Relaxed point defects in K2GeTeS2 (C2/m)

Each is one defect in a periodic cell, named by the atoms that it adds and removes. Nearby atoms may have rearranged, and its site needn't be the most stable one. Unless it was free, the lattice is the bulk crystal's, which may come from another functional.

One S vacancy (Ge8K16S15Te8, charge +2), relaxed in r2SCAN+rVV10:
47
Lattice="-5.7993 -6.8805 7.9621 5.7993 -6.8805 -7.9621 7.6052 -6.8805 7.963" pbc="T T T"
K 4.718 -6.882 -5.402
K 7.867 -10.35 -2.922
K 3.822 -10.624 -1.121
S 6.637 -8.545 -0.282
S 0.06 -12.025 0.016
S 0.069 -1.74 0.014
S 6.532 -12.075 0.082
S -0.014 -8.636 0.107
S -0.019 -5.128 0.107
K 2.825 -13.761 0.946
K 9.476 -10.329 1.211
K 2.609 -6.884 1.249
Ge 7.122 -13.761 1.481
Ge 0.575 -10.359 1.527
Ge 0.578 -3.407 1.527
S 2.713 -10.298 1.833
S 2.714 -3.477 1.836
S 9.237 -13.767 1.897
K -1.202 -6.881 2.914
K 5.559 -10.309 3.042
Te 5.47 -6.852 3.198
Te -1.074 -10.433 3.463
Te -1.075 -3.329 3.46
Te 5.68 -13.725 3.653
Te 2.651 -13.77 4.273
Te 8.708 -17.158 4.637
Te 8.71 -10.371 4.638
Te 1.97 -6.887 4.653
K 2.073 -10.306 5.035
K 8.847 -13.764 5.159
S -1.842 -6.879 6.034
S 4.929 -17.215 6.232
Ge 0.921 -13.762 6.163
S 4.93 -10.301 6.23
Ge 0.269 -6.881 6.506
Ge 7.064 -17.189 6.562
Ge 7.065 -10.336 6.562
K -1.978 -10.019 6.843
K 4.786 -6.877 6.812
K 4.965 -13.762 7.009
S 0.865 -12.092 7.671
S 0.716 -8.567 8.054
K 3.676 -10.317 9.172
Ge 1.31 -13.758 9.263
S 3.422 -13.774 9.706
K -0.245 -10.272 11.017
K 2.799 -13.763 12.907

One S vacancy (Ge8K16S15Te8, charge -2), relaxed in r2SCAN+rVV10:
47
Lattice="-5.7993 -6.8805 7.9621 5.7993 -6.8805 -7.9621 7.6052 -6.8805 7.963" pbc="T T T"
K 4.669 -6.75 -4.968
K 7.75 -10.285 -2.886
S 4 -6.902 -1.752
Ge 6.144 -6.866 -1.45
K 3.689 -10.281 -1.209
S 6.704 -12.031 0.001
S 0.008 -8.942 -0.012
S 6.699 -8.573 -0.008
K 2.815 -13.647 1.184
K 9.707 -10.288 1.2
K 2.636 -7.253 1.157
Ge 0.563 -10.831 1.39
Ge 7.273 -13.722 1.457
Ge 0.54 -3.323 1.467
S 9.407 -13.681 1.797
S 2.787 -10.383 1.821
S 2.676 -3.293 1.828
K -1.081 -6.916 2.829
K 5.653 -10.297 2.875
Te 5.595 -6.876 3.342
Te -1.184 -3.374 3.327
Te 5.626 -13.7 3.38
Te -1.037 -10.238 3.57
Te 8.641 -17.131 4.376
Te 2.013 -13.743 4.614
Te 8.788 -10.267 4.628
Te 1.981 -6.805 4.573
K 2.083 -10.278 4.911
K 8.682 -13.817 5.133
S 4.817 -17.259 6.132
S 4.926 -10.173 6.12
S -1.8 -6.789 6.158
Ge 7.062 -10.206 6.484
Ge 0.334 -6.834 6.498
Ge 7.041 -17.712 6.558
K 4.969 -14.131 6.799
K 4.791 -6.757 6.772
K -1.889 -10.355 6.866
S 0.906 -12.045 7.96
S 7.602 -11.921 7.959
S 0.9 -8.533 7.955
S 7.609 -8.473 7.954
K 3.7 -10.367 9.043
Ge 1.46 -13.754 9.402
S 3.603 -13.796 9.705
K -0.281 -10.287 11.003
K 2.935 -13.644 12.923

One S vacancy (Ge8K16S15Te8, charge +1, atomic moments summing to 0.6 μB), relaxed in r2SCAN+rVV10:
47
Lattice="-5.7993 -6.8805 7.9621 5.7993 -6.8805 -7.9621 7.6052 -6.8805 7.963" pbc="T T T"
K 4.807 -6.886 -5.348
K 7.85 -10.335 -2.873
Ge 6.189 -6.882 -1.741
K 3.88 -10.615 -1.072
S 6.533 -8.561 -0.182
S 6.668 -12.067 0.043
S 0.106 -12.014 0.027
S 0.117 -1.752 0.028
S -0.031 -8.626 0.087
S -0.038 -5.139 0.08
K 2.89 -13.751 1.101
K 9.494 -10.32 1.179
K 2.697 -6.884 1.222
Ge 7.236 -13.754 1.497
Ge 0.577 -10.325 1.529
Ge 0.577 -3.445 1.528
S 9.374 -13.762 1.839
S 2.71 -10.231 1.862
S 2.709 -3.55 1.863
K -1.213 -6.884 2.924
K 5.6 -10.306 2.986
Te 5.534 -6.854 3.279
Te -1.089 -10.398 3.45
Te 5.617 -13.732 3.467
Te -1.088 -3.373 3.45
Te 2.218 -13.777 4.418
Te 8.749 -17.161 4.644
Te 8.753 -10.354 4.641
Te 1.983 -6.893 4.622
K 8.75 -13.759 5.035
K 2.057 -10.334 5.082
S -1.795 -6.88 6.121
S 4.957 -17.256 6.198
S 4.959 -10.254 6.195
Ge 0.34 -6.884 6.525
Ge 7.087 -17.198 6.558
Ge 7.089 -10.324 6.554
K 4.854 -13.765 6.847
K 4.813 -6.875 6.789
K -1.923 -10.023 6.891
S 0.752 -12.073 7.76
S 0.854 -8.571 8.025
K 3.693 -10.329 9.137
Ge 1.293 -13.751 9.256
S 3.431 -13.764 9.643
K -0.206 -10.285 10.957
K 2.872 -13.757 12.893

One S vacancy (Ge8K16S15Te8, charge -1, atomic moments summing to 0.6 μB), loosely relaxed in r2SCAN+rVV10:
47
Lattice="-5.7993 -6.8805 7.9621 5.7993 -6.8805 -7.9621 7.6052 -6.8805 7.963" pbc="T T T"
K 4.653 -6.846 -4.965
K 7.849 -10.311 -2.884
S 4.017 -6.888 -1.779
Ge 6.157 -6.873 -1.459
K 3.897 -10.315 -1.216
S 6.706 -12.066 0.001
S 6.699 -8.583 -0.007
K 2.857 -13.75 1.148
K 2.732 -7.133 1.145
Ge 0.441 -10.519 1.24
K 9.506 -10.317 1.206
Ge 7.252 -13.765 1.466
Ge 0.565 -3.313 1.46
S 2.652 -10.442 1.671
S 9.381 -13.75 1.831
S 2.704 -3.303 1.812
K -1.077 -6.917 2.817
K 5.554 -10.322 2.875
Te -1.116 -3.406 3.348
Te 5.604 -13.736 3.389
Te -1.114 -10.308 3.401
Te 5.59 -6.898 3.36
Te 8.721 -17.197 4.551
Te 2.017 -13.767 4.595
Te 8.717 -10.298 4.602
Te 2.001 -6.841 4.566
K 2.039 -10.312 4.86
K 8.683 -13.807 5.133
S 4.9 -10.186 6.14
S -1.775 -6.857 6.121
S 4.951 -17.323 6.281
Ge 7.038 -10.193 6.492
Ge 0.354 -6.875 6.489
Ge 7.162 -17.402 6.711
K 4.877 -14.011 6.812
K -1.904 -10.384 6.813
K 4.75 -6.865 6.805
S 7.608 -15.382 7.955
S 0.905 -12.058 7.961
S 7.6 -11.879 7.959
S 0.899 -8.568 7.955
S 7.607 -8.45 7.956
K 3.707 -10.391 9.098
Ge 1.448 -13.762 9.412
S 3.588 -13.778 9.733
K -0.235 -10.324 11.055
K 2.954 -13.737 12.919

One Te vacancy (Ge8K16S16Te7, charge +2), loosely relaxed in r2SCAN+rVV10:
47
Lattice="-5.7993 -6.8805 7.9621 5.7993 -6.8805 -7.9621 7.6052 -6.8805 7.963" pbc="T T T"
K 4.671 -6.909 -5.274
K 7.856 -10.361 -2.927
S 3.927 -7.034 -1.945
K 3.807 -10.542 -1.126
Ge 5.715 -6.915 -0.937
S 6.824 -8.569 -0.116
S 6.716 -12.068 -0.036
S 0.06 -5.111 0.029
S 0.038 -8.656 0.093
K 2.859 -13.76 1.125
K 2.59 -6.88 1.143
K 9.669 -10.504 1.19
Ge 7.22 -13.769 1.436
Ge 0.541 -10.403 1.506
Ge 0.545 -3.387 1.481
S 9.358 -13.771 1.791
S 2.672 -10.509 1.869
S 2.674 -3.27 1.86
K 5.589 -10.36 2.93
K -1.087 -6.914 2.953
Te 5.55 -6.893 3.243
Te 5.567 -13.775 3.367
Te -1.041 -10.445 3.485
Te -1.04 -3.386 3.453
Te 2.032 -6.887 4.526
Te 8.695 -17.179 4.59
Te 8.7 -10.28 4.558
K 8.631 -13.724 4.953
K 2.055 -10.297 5.045
S 4.925 -10.428 6.146
S -1.752 -6.876 6.104
S 4.919 -17.084 6.161
Ge 7.056 -17.164 6.515
Ge 7.063 -10.339 6.488
Ge 0.385 -6.881 6.458
K 4.783 -6.891 6.745
K -2.006 -10.078 6.836
K 5.006 -13.761 6.851
S 0.879 -12.051 7.832
S 7.534 -18.906 7.946
S 0.916 -8.582 7.921
S 7.544 -8.62 7.946
K 3.855 -10.174 9.153
Ge 1.576 -13.73 9.478
S 3.671 -13.653 9.74
K -0.216 -10.3 10.918
K 2.894 -13.733 13.038

One Te vacancy (Ge8K16S16Te7, charge +1, atomic moments summing to 0.6 μB), loosely relaxed in r2SCAN+rVV10:
47
Lattice="-5.7993 -6.8805 7.9621 5.7993 -6.8805 -7.9621 7.6052 -6.8805 7.963" pbc="T T T"
K 4.596 -6.936 -5.081
K 7.837 -10.342 -2.881
S 3.925 -7.038 -1.804
Ge 6.051 -6.926 -1.477
K 3.844 -10.404 -1.085
S 6.842 -8.578 -0.094
S 6.681 -12.069 -0.048
S 0.097 -5.115 0.023
S 0.078 -8.655 0.119
K 2.852 -13.77 1.115
K 2.762 -6.856 1.144
K 9.58 -10.397 1.171
Ge 7.204 -13.758 1.427
Ge 0.531 -10.42 1.522
Ge 0.536 -3.395 1.494
S 9.345 -13.753 1.757
S 2.655 -10.577 1.911
S 2.662 -3.243 1.893
K 5.601 -10.315 2.913
K -1.121 -6.934 2.926
Te 5.589 -6.873 3.268
Te 5.591 -13.753 3.391
Te -1.072 -3.444 3.448
Te -1.078 -10.433 3.481
Te 2.015 -6.905 4.544
Te 8.714 -17.154 4.621
Te 8.717 -10.27 4.587
K 8.697 -13.707 4.97
K 2.03 -10.339 5.091
S -1.796 -6.894 6.103
S 4.927 -17.045 6.164
S 4.93 -10.431 6.151
Ge 7.061 -17.147 6.534
Ge 7.068 -10.335 6.504
Ge 0.338 -6.887 6.452
K 4.785 -6.899 6.742
K 4.963 -13.749 6.875
K -1.965 -10.224 6.868
S 0.893 -12.072 7.833
S 0.885 -8.578 7.93
S 7.502 -18.905 7.954
S 7.524 -8.622 7.976
K 3.758 -10.266 9.141
Ge 1.492 -13.735 9.351
S 3.607 -13.649 9.737
K -0.201 -10.305 10.904
K 2.895 -13.712 12.982

One K vacancy (Ge8K15S16Te8, charge -1), loosely relaxed in r2SCAN+rVV10:
47
Lattice="-5.7993 -6.8805 7.9621 5.7993 -6.8805 -7.9621 7.6052 -6.8805 7.963" pbc="T T T"
K 4.821 -6.886 -5.159
K 7.773 -10.313 -2.909
S 4.079 -6.871 -1.894
Ge 6.204 -6.876 -1.517
K 3.762 -10.658 -1.015
S 6.76 -12.066 0.013
S 0.094 -11.966 -0.022
S 6.722 -8.569 -0.012
S 0.099 -1.798 -0.009
K 2.862 -6.89 1.05
K 9.504 -10.316 1.14
Ge 7.294 -13.761 1.493
Ge 0.513 -10.248 1.463
Ge 0.52 -3.525 1.463
S 9.439 -13.757 1.826
S 2.618 -10.019 1.869
S 2.623 -3.764 1.869
K 5.53 -10.34 2.894
K -1.078 -6.886 2.913
Te 5.629 -13.761 3.387
Te -1.137 -10.338 3.395
Te 5.638 -6.88 3.389
Te -1.14 -3.436 3.386
Te 2.053 -13.758 4.512
Te 8.675 -10.324 4.546
Te 8.675 -17.187 4.553
Te 2.047 -6.878 4.578
K 8.78 -13.756 5.043
K 1.974 -10.32 5.056
S 4.89 -17.278 6.13
S 4.892 -10.228 6.135
S -1.709 -6.887 6.115
Ge 7.027 -17.207 6.484
Ge 7.029 -10.308 6.486
Ge 0.413 -6.881 6.501
K 4.754 -13.754 6.799
K 4.82 -6.877 6.819
K -2.03 -10.004 6.946
S 7.492 -15.476 7.926
S 7.478 -12.047 7.922
S 0.932 -12.069 7.952
S 0.965 -8.575 7.976
K 3.709 -10.329 9.104
Ge 1.473 -13.763 9.417
S 3.61 -13.761 9.784
K -0.271 -10.297 10.848
K 2.967 -13.761 13.067

One Ge vacancy (Ge7K16S16Te8, charge -4), relaxed in r2SCAN+rVV10:
47
Lattice="-5.7993 -6.8805 7.9621 5.7993 -6.8805 -7.9621 7.6052 -6.8805 7.963" pbc="T T T"
K 4.643 -6.88 -4.579
K 7.784 -10.177 -2.785
S 3.593 -6.874 -1.745
K 4.196 -9.759 -1.087
S 6.743 -12.05 -0.127
S 7.018 -8.78 0.233
K 2.673 -13.765 0.886
K 2.826 -6.883 1.13
K 9.582 -10.321 1.195
Ge 7.287 -13.763 1.531
Ge 0.53 -10.307 1.485
Ge 0.524 -3.452 1.491
S 9.523 -13.76 1.712
S 2.666 -10.248 1.747
S 2.662 -3.511 1.75
K 5.673 -10.305 2.791
K -1.08 -6.882 2.871
Te 5.061 -13.761 3.281
Te -1.066 -10.291 3.445
Te 5.69 -6.882 3.359
Te -1.069 -3.474 3.451
Te 2.234 -13.761 4.256
Te 1.999 -6.88 4.503
Te 8.737 -17.199 4.664
Te 8.733 -10.32 4.668
K 8.501 -13.762 4.998
K 1.986 -10.463 5.177
S -1.76 -6.882 6.031
S 4.912 -17.26 6.108
S 4.911 -10.263 6.109
Ge 7.033 -17.217 6.52
Ge 7.03 -10.306 6.525
Ge 0.373 -6.878 6.469
K 4.726 -6.879 6.709
K 4.406 -13.758 6.833
K -1.604 -10.87 6.874
S 0.943 -8.59 7.833
S 7.535 -18.898 8.01
S 7.441 -15.516 8.015
S 7.436 -12.006 8.02
S 7.533 -8.624 8.015
S 1.22 -11.858 8.197
K 3.783 -10.325 9.156
Ge 1.54 -13.76 9.266
S 3.697 -13.764 9.877
K -0.131 -10.343 10.753
K 2.956 -13.76 12.924

One Ge vacancy (Ge7K16S16Te8, charge -3, atomic moments summing to 0.6 μB), loosely relaxed in r2SCAN+rVV10:
47
Lattice="-5.7993 -6.8805 7.9621 5.7993 -6.8805 -7.9621 7.6052 -6.8805 7.963" pbc="T T T"
K 4.623 -6.879 -4.741
K 7.79 -10.189 -2.798
S 3.797 -6.87 -1.8
K 4.162 -9.841 -1.109
S 6.652 -12.071 -0.1
S 6.967 -8.775 0.211
K 2.736 -13.762 0.907
K 2.91 -6.879 1.124
K 9.558 -10.235 1.215
Ge 7.173 -13.761 1.437
Ge 0.55 -10.304 1.485
Ge 0.546 -3.457 1.489
S 9.342 -13.756 1.796
S 2.687 -10.249 1.756
S 2.683 -3.511 1.761
K 5.672 -10.266 2.823
K -1.094 -6.882 2.846
Te 5.304 -13.764 3.305
Te -1.06 -10.294 3.431
Te 5.672 -6.884 3.364
Te -1.065 -3.474 3.436
Te 2.175 -13.762 4.268
Te 2.014 -6.881 4.53
Te 8.744 -17.187 4.67
Te 8.745 -10.333 4.673
K 8.593 -13.761 5.094
K 1.992 -10.454 5.161
S -1.803 -6.893 6.001
S 4.914 -17.247 6.137
S 4.915 -10.27 6.137
Ge 0.319 -6.884 6.42
Ge 7.039 -17.214 6.528
Ge 7.039 -10.306 6.531
K 4.418 -13.76 6.847
K 4.737 -6.876 6.766
K -1.639 -10.778 6.855
S 0.86 -8.574 7.864
S 7.553 -18.899 8.016
S 7.492 -15.507 8.004
S 7.486 -12.013 8.007
S 7.553 -8.623 8.021
S 1.168 -11.862 8.174
K 3.761 -10.413 9.178
Ge 1.502 -13.759 9.251
S 3.659 -13.763 9.867
K -0.129 -10.384 10.786
K 2.919 -13.76 12.918

One interstitial S atom (Ge8K16S17Te8, charge -2), loosely relaxed in r2SCAN+rVV10:
49
Lattice="-5.7993 -6.8805 7.9621 5.7993 -6.8805 -7.9621 7.6052 -6.8805 7.963" pbc="T T T"
K 4.751 -6.916 -5.08
K 7.673 -10.207 -2.968
S 4.063 -7.066 -1.822
Ge 6.197 -6.877 -1.468
K 3.314 -4.019 -1.33
K 3.998 -10.319 -1.033
S 6.758 -11.953 0.03
S 6.78 -8.559 -0.006
S 0.181 -1.902 0.01
S -0.093 -12.079 0.144
S -0.089 -8.612 0.186
K 2.788 -13.605 1.089
K 2.794 -6.969 1.135
K 9.578 -10.266 1.25
Ge 7.358 -13.677 1.432
Ge 0.472 -10.347 1.503
Ge 0.555 -3.71 1.526
S 9.487 -13.622 1.828
S 2.632 -10.325 1.866
S 2.89 -3.605 1.9
K 5.473 -10.319 2.942
K -1.1 -6.791 2.898
Te 5.721 -13.711 3.361
Te 5.634 -6.882 3.365
Te -1.093 -10.286 3.506
Te -1.554 -3.426 3.453
Te 8.524 -10.146 4.403
Te 2.036 -6.698 4.494
Te 2.042 -13.692 4.565
Te 9.097 -17.112 4.656
K 8.803 -13.708 4.92
K 1.992 -10.21 5.074
S -1.686 -6.673 6.118
S 4.89 -10.215 6.178
S 4.679 -17.174 6.339
Ge 6.919 -17.188 6.503
Ge 7.054 -10.344 6.468
Ge 0.433 -6.731 6.458
K 4.835 -13.793 6.8
K 4.781 -6.858 6.829
S 7.637 -12.219 7.532
S 1.223 -8.403 7.799
S 0.859 -12.058 7.951
S -1.448 -9.364 8.865
K 3.593 -10.289 9.074
Ge 1.484 -13.724 9.408
S 3.614 -13.67 9.761
K -0.034 -10.333 11.317
K 2.991 -13.657 13.073

One interstitial Te atom (Ge8K16S16Te9, charge -2), loosely relaxed in r2SCAN+rVV10:
49
Lattice="-5.7993 -6.8805 7.9621 5.7993 -6.8805 -7.9621 7.6052 -6.8805 7.963" pbc="T T T"
K 4.817 -6.68 -5.167
K 7.717 -10.439 -2.911
S 4.096 -6.962 -1.809
Ge 6.227 -6.963 -1.452
K 3.914 -10.309 -1.103
S 6.887 -12.097 -0.019
S 6.793 -8.62 0.041
S 0.041 -1.769 0.076
S -0.074 -5.211 0.176
Te 1.362 -11.607 0.763
K 9.829 -10.473 0.924
K 2.841 -6.848 1.118
K 3.114 -14.383 1.234
Ge 7.34 -13.796 1.476
Ge 0.521 -3.479 1.503
S 9.463 -13.923 1.812
Ge 0.692 -9.311 1.79
S 3.17 -10.032 1.935
S 2.676 -3.649 1.871
K 5.946 -10.345 3.012
K -1.215 -6.812 3.049
Te 5.729 -13.759 3.406
Te 5.581 -6.888 3.398
Te -1.102 -3.319 3.449
Te -1.392 -10.222 3.555
Te 8.642 -17.295 4.531
Te 2.048 -13.835 4.585
Te 1.934 -6.968 4.556
Te 9.046 -10.375 4.695
K 2.022 -10.427 4.904
K 8.803 -13.865 5.056
S 4.706 -16.721 5.761
S 4.866 -10.45 6.218
Ge 6.778 -17.125 6.308
S -1.769 -6.758 6.271
Ge 7.075 -10.417 6.493
Ge 0.364 -6.889 6.526
K 4.564 -7.351 6.762
K 4.756 -13.689 6.863
K -1.767 -10.511 6.879
S 6.661 -19.017 7.517
S 7.369 -15.372 7.587
S 0.948 -12.115 7.959
S 0.884 -8.603 7.985
K 3.76 -10.431 9.196
Ge 1.46 -13.795 9.475
S 3.576 -13.769 9.865
K -0.172 -10.348 10.785
K 2.821 -13.773 13.235

One interstitial Te atom (Ge8K16S16Te9, charge -1, atomic moments summing to 0.6 μB), loosely relaxed in r2SCAN+rVV10:
49
Lattice="-5.7993 -6.8805 7.9621 5.7993 -6.8805 -7.9621 7.6052 -6.8805 7.963" pbc="T T T"
K 4.809 -6.67 -5.134
K 7.747 -10.427 -2.901
S 4.094 -6.916 -1.831
Ge 6.23 -6.942 -1.473
K 3.905 -10.276 -1.061
S 6.904 -12.096 -0.036
S 6.751 -8.61 0.024
S 0.095 -1.787 0.036
S -0.034 -5.189 0.139
Te 1.294 -11.791 0.683
K 9.79 -10.446 0.936
K 2.826 -6.853 1.106
K 3.222 -14.443 1.23
Ge 7.346 -13.79 1.467
Ge 0.557 -3.473 1.524
S 9.471 -13.939 1.805
Ge 0.673 -9.565 1.81
S 2.701 -3.676 1.886
S 3.014 -9.963 2.016
K 5.837 -10.315 2.962
K -1.226 -6.749 3.036
Te 5.748 -13.731 3.411
Te 5.572 -6.854 3.384
Te -1.091 -3.282 3.436
Te -1.29 -10.171 3.55
Te 1.912 -6.967 4.516
Te 8.68 -17.259 4.575
Te 2.064 -13.815 4.571
Te 8.865 -10.382 4.668
K 8.805 -13.864 5.059
K 2.016 -10.405 5.055
S 4.752 -16.691 5.809
S 4.946 -10.441 6.189
Ge 6.813 -17.123 6.331
S -1.778 -6.721 6.256
Ge 7.109 -10.402 6.539
Ge 0.355 -6.875 6.503
K 4.519 -7.351 6.74
K 4.78 -13.68 6.87
K -1.837 -10.529 6.866
S 6.686 -19.075 7.466
S 7.421 -15.445 7.76
S 0.965 -12.1 7.943
S 0.862 -8.589 7.972
K 3.756 -10.44 9.196
Ge 1.448 -13.788 9.458
S 3.568 -13.799 9.848
K -0.138 -10.325 10.799
K 2.837 -13.773 13.145

One interstitial K atom (Ge8K17S16Te8, charge +1), relaxed in r2SCAN+rVV10:
49
Lattice="-5.7993 -6.8805 7.9621 5.7993 -6.8805 -7.9621 7.6052 -6.8805 7.963" pbc="T T T"
K 4.709 -6.83 -5.109
K 7.878 -10.211 -2.955
S 4.032 -7.335 -2
Ge 6.135 -6.947 -1.577
K 3.33 -4.466 -1.308
K 4.097 -10.375 -1.129
S 6.848 -8.541 -0.093
S 6.852 -11.97 -0.031
S 0.543 -1.839 -0.012
S -0.111 -8.547 0.154
K 2.495 -13.087 1.087
K 9.608 -10.186 1.134
K 2.865 -7.202 1.07
Ge 7.334 -13.69 1.411
Ge 0.687 -3.633 1.434
Ge 0.412 -10.206 1.651
S 9.423 -13.636 1.93
S 2.576 -10.193 1.909
S 2.753 -4.121 1.89
K -1.184 -6.784 2.905
K 5.475 -10.43 2.978
Te 5.493 -13.912 3.171
Te 5.612 -7.032 3.336
Te -0.996 -3.371 3.29
Te -1.184 -10.178 3.61
Te 8.577 -10.413 4.406
Te 1.987 -6.747 4.44
Te 2.016 -13.64 4.489
Te 8.783 -17.301 4.813
K 8.575 -13.881 4.995
K 2.021 -10.205 5.156
S 4.929 -17.056 6.151
S -1.698 -6.689 6.213
S 4.999 -9.976 6.282
Ge 0.474 -6.744 6.422
Ge 7.136 -10.223 6.473
Ge 7.035 -17.136 6.636
K 4.763 -13.629 6.748
K 4.648 -6.696 6.804
S 0.612 -12.064 7.841
S 7.613 -12.039 7.79
S 1.254 -8.461 7.804
S 7.356 -18.801 8.185
K -1.678 -8.8 8.398
K 3.75 -10.165 9.229
Ge 1.392 -13.685 9.338
S 3.518 -13.442 9.678
K -0.085 -10.542 11.098
K 2.996 -13.881 12.884

S in place of one K atom (Ge8K15S17Te8, charge +1), loosely relaxed in r2SCAN+rVV10:
48
Lattice="-5.7993 -6.8805 7.9621 5.7993 -6.8805 -7.9621 7.6052 -6.8805 7.963" pbc="T T T"
S 5.017 -7.334 -4.78
K 7.828 -10.37 -2.841
S 3.889 -7.083 -1.301
Ge 6.003 -6.93 -1.241
K 3.676 -10.388 -1.067
S 6.566 -12.026 0.039
S 7.088 -8.5 -0.02
S 0.059 -5.08 0.097
S 0.044 -8.691 0.15
K 9.568 -10.585 1.089
K 3.054 -13.701 1.156
Ge 0.554 -3.242 1.321
Ge 7.231 -13.761 1.444
K 2.592 -6.959 1.402
S 9.386 -13.833 1.505
Ge 0.514 -10.523 1.477
S 2.634 -10.51 1.939
S 2.619 -3.151 1.91
K 5.601 -10.275 2.855
K -1.133 -7.256 2.999
Te 5.635 -6.815 3.246
Te -1.136 -2.903 3.298
Te -1.165 -10.738 3.374
Te 5.794 -13.687 3.512
Te 1.285 -13.897 4.354
Te 8.688 -17.091 4.509
Te 8.73 -10.293 4.515
K 9.245 -13.68 4.589
Te 1.962 -6.89 4.671
K 1.971 -10.344 5.06
S -1.839 -6.748 6.041
S 4.958 -17.073 6.129
S 4.921 -10.516 6.061
Ge 7.054 -10.398 6.41
Ge 7.103 -17.121 6.479
Ge 0.259 -6.831 6.536
K 4.946 -6.832 6.672
K 4.987 -13.805 6.918
K -2.017 -10.36 6.875
S 7.545 -8.596 7.748
S 7.652 -18.914 7.789
S 0.998 -12.018 7.841
S 0.641 -8.547 8.001
K 3.638 -10.181 8.95
Ge 1.618 -13.628 9.419
S 3.718 -13.429 9.826
K -0.24 -10.236 10.886
K 2.893 -13.693 12.977

S in place of one K atom (Ge8K15S17Te8, charge -1), loosely relaxed in r2SCAN+rVV10:
48
Lattice="-5.7993 -6.8805 7.9621 5.7993 -6.8805 -7.9621 7.6052 -6.8805 7.963" pbc="T T T"
S 4.683 -6.28 -5.221
K 7.759 -10.377 -2.852
S 4.129 -6.807 -1.398
Ge 6.282 -6.895 -1.327
K 3.822 -10.195 -1.122
S 6.328 -12.104 -0.14
S 0.086 -8.57 -0.034
S 6.799 -8.655 0.122
S 0.02 -5.094 0.134
K 9.495 -10.392 1.08
K 2.521 -13.745 1.256
Ge 0.568 -10.357 1.331
K 2.713 -6.852 1.317
Ge 7.053 -13.746 1.369
S 9.194 -13.615 1.495
Ge 0.489 -3.309 1.52
S 2.673 -10.359 1.832
S 2.622 -3.343 1.918
K 5.591 -10.349 2.92
K -1.111 -6.677 2.927
Te -1.11 -10.888 3.291
Te 5.56 -13.775 3.392
Te 5.611 -6.911 3.419
Te -1.174 -3.195 3.41
Te 8.724 -17.198 4.458
K 9.528 -13.841 4.47
Te 8.717 -10.45 4.569
Te 1.945 -6.988 4.621
Te 2.123 -13.827 4.747
K 2.039 -10.423 5.088
S -1.911 -7.186 5.997
S 4.946 -17.064 6.088
S 4.959 -10.384 6.135
Ge 7.093 -17.088 6.388
Ge 7.096 -10.383 6.508
Ge 0.188 -7.009 6.453
K 4.976 -6.811 6.842
K 4.91 -13.721 6.894
K -1.994 -10.388 6.912
S 7.625 -18.829 7.762
S 0.725 -8.667 7.931
S 7.595 -8.617 7.873
S 1.167 -12.097 8.109
K 3.723 -10.035 9.033
Ge 1.556 -13.843 9.526
S 3.68 -13.976 9.91
K -0.23 -10.335 10.834
K 2.857 -13.818 13.029

S in place of one K atom (Ge8K15S17Te8, charge -3), relaxed in r2SCAN+rVV10:
48
Lattice="-5.7993 -6.8805 7.9621 5.7993 -6.8805 -7.9621 7.6052 -6.8805 7.963" pbc="T T T"
K 4.935 -6.901 -5.267
K 7.598 -10.222 -2.838
S 4.276 -7.118 -2.044
Ge 6.418 -6.974 -1.563
K 3.459 -11.19 -0.56
S 0.164 -11.917 -0.145
S 0.124 -1.844 -0.117
S 6.731 -12.084 -0.007
S 6.651 -8.717 0.354
K 3.419 -6.837 0.918
K 9.433 -10.253 1.134
Ge 0.483 -10.224 1.412
Ge 0.459 -3.57 1.409
Ge 7.36 -13.782 1.456
S 2.253 -13.572 1.547
S 9.519 -13.782 1.737
S 2.506 -9.731 1.976
S 2.505 -3.958 1.98
K -0.841 -6.902 2.695
K 5.421 -10.373 2.958
Te -1.185 -10.366 3.315
Te -1.215 -3.445 3.29
Te 5.729 -13.81 3.371
Te 5.801 -6.908 3.588
Te 2.193 -13.729 4.018
Te 8.647 -17.169 4.519
Te 8.678 -10.351 4.541
Te 2.256 -6.871 4.619
K 8.941 -13.766 5.015
K 1.802 -10.392 5.142
S -1.536 -6.816 5.749
S 4.804 -17.237 6.122
S 4.824 -10.3 6.13
Ge 6.965 -17.173 6.428
Ge 6.983 -10.355 6.428
Ge 0.521 -6.868 6.421
K 4.694 -13.765 6.69
K 4.96 -6.871 6.853
K -2.38 -9.007 7.712
S 7.468 -15.454 7.849
S 7.499 -12.091 7.831
S 0.917 -8.573 7.929
S 0.777 -12.034 8.254
K 3.584 -10.404 9.073
Ge 1.495 -13.786 9.477
S 3.685 -13.738 9.71
K -0.352 -10.369 10.935
K 3.139 -13.757 12.898

Te in place of one K atom (Ge8K15S16Te9, charge +1), loosely relaxed in r2SCAN+rVV10:
48
Lattice="-5.7993 -6.8805 7.9621 5.7993 -6.8805 -7.9621 7.6052 -6.8805 7.963" pbc="T T T"
Te 4.786 -6.873 -4.89
K 7.797 -10.329 -2.902
S 3.857 -6.884 -1.278
Ge 5.977 -6.885 -1.187
K 3.758 -10.328 -1.103
S 0.048 -8.66 0.029
S 6.897 -8.585 -0.009
S 0.036 -5.112 0.043
S 6.576 -12.069 0.078
K 9.503 -10.458 1.033
K 2.922 -13.766 1.171
Ge 0.538 -10.471 1.333
Ge 0.538 -3.297 1.337
K 2.591 -6.882 1.424
Ge 7.265 -13.779 1.484
S 9.425 -13.788 1.6
S 2.627 -10.515 1.878
S 2.627 -3.261 1.878
K 5.562 -10.344 2.864
K -1.092 -6.873 2.996
Te -1.165 -10.745 3.24
Te -1.162 -3.003 3.243
Te 5.626 -6.897 3.316
Te 5.749 -13.776 3.473
Te 8.707 -17.182 4.476
Te 1.353 -13.756 4.458
Te 8.702 -10.367 4.477
Te 1.965 -6.877 4.706
K 9.035 -13.772 4.802
K 1.995 -10.304 5.064
S 4.921 -17.059 6.063
S 4.917 -10.478 6.069
S -1.824 -6.873 6.109
Ge 7.063 -17.132 6.391
Ge 7.059 -10.411 6.393
Ge 0.283 -6.883 6.585
K 4.918 -6.9 6.73
K 4.897 -13.776 6.872
K -2.045 -10.327 6.857
S 7.577 -18.907 7.748
S 7.589 -8.63 7.741
S 1.102 -12.076 7.966
S 0.764 -8.593 8.026
K 3.704 -10.226 9.002
Ge 1.588 -13.777 9.476
S 3.707 -13.782 9.837
K -0.235 -10.328 10.824
K 2.906 -13.776 12.999
